Relaxed point defects in MnTi3O6 (R3)

Each is one defect in a periodic cell, named by the atoms that it adds and removes. Nearby atoms may have rearranged, and its site needn't be the most stable one. Unless it was free, the lattice is the bulk crystal's, which may come from another functional.

One O vacancy (Mn8O47Ti24, net moment 24 μB), relaxed in r2SCAN:
79
Lattice="5.1176 8.8639 0 0 -17.7279 0 0 -29.5465 -9.268" pbc="T T T"
Mn 0.003 -44.323 -8.904
Mn 2.566 -39.894 -8.901
Mn 0.003 -35.457 -8.912
Mn 2.573 -31.018 -8.898
O 0.666 -39.978 -8.078
O 1.028 -37.053 -8.078
O 3.224 -35.55 -8.081
O 0.879 -33.768 -8.093
O 3.597 -32.619 -8.074
O 0.673 -31.114 -8.069
O 3.439 -29.326 -8.08
O 1.03 -28.192 -8.073
O 3.22 -26.677 -8.094
O 0.882 -24.895 -8.091
O 3.599 -23.762 -8.088
O 3.437 -20.47 -8.089
Ti 2.563 -25.106 -7.15
Ti 0.006 -38.408 -7.136
Ti 2.565 -33.974 -7.141
Ti 5.115 -20.681 -7.135
Ti 0.029 -32.515 -6.693
Ti 2.57 -28.061 -6.702
Ti 0.015 -23.63 -6.693
Ti 2.567 -19.212 -6.699
O 1.775 -32.587 -5.82
O 1.641 -29.547 -5.796
O 4.339 -28.141 -5.827
O 1.739 -26.494 -5.837
O 4.187 -25.142 -5.835
O 1.782 -23.7 -5.828
O 4.299 -22.079 -5.832
O 1.624 -20.699 -5.822
O 4.331 -19.271 -5.826
O 1.747 -17.649 -5.831
O 4.197 -16.265 -5.829
O 4.304 -13.192 -5.811
Ti 0.009 -26.59 -4.857
Ti 2.566 -22.146 -4.857
Ti 0.019 -17.734 -4.858
Ti 2.567 -13.25 -4.834
Mn 0.011 -29.543 -4.254
Mn 2.58 -25.119 -4.265
Mn 2.567 -16.225 -4.265
Mn 5.028 -11.825 -4.226
O 1.037 -22.263 -3.46
O 3.232 -20.764 -3.45
O 3.585 -17.835 -3.45
O 0.662 -16.348 -3.45
O 3.447 -14.528 -3.45
O 1.035 -13.441 -3.478
O 0.862 -10.116 -3.464
O 3.598 -9.034 -3.469
O 0.675 -25.206 -3.447
O 0.873 -19.013 -3.449
O 3.438 -5.692 -3.449
Ti 0.026 -23.635 -2.514
Ti 2.565 -19.203 -2.521
Ti 0.024 -14.765 -2.515
Ti 2.535 -10.317 -2.499
Ti 0.013 -17.731 -2.063
Ti 2.598 -13.277 -2.082
Ti 0.001 -8.853 -2.061
Ti 2.562 -4.423 -2.074
O 1.769 -17.793 -1.197
O 1.599 -14.794 -1.215
O 4.339 -13.329 -1.228
O 1.749 -11.727 -1.231
O 4.191 -10.365 -1.215
O 1.76 -8.937 -1.172
O 4.282 -7.311 -1.215
O 1.627 -5.924 -1.195
O 4.333 -4.492 -1.204
O 1.752 -2.858 -1.192
O 4.185 -1.489 -1.2
O 4.287 1.578 -1.206
Ti 0.005 -11.818 -0.224
Ti 2.561 -7.381 -0.216
Ti 0.018 -2.941 -0.211
Ti 2.544 1.486 -0.221
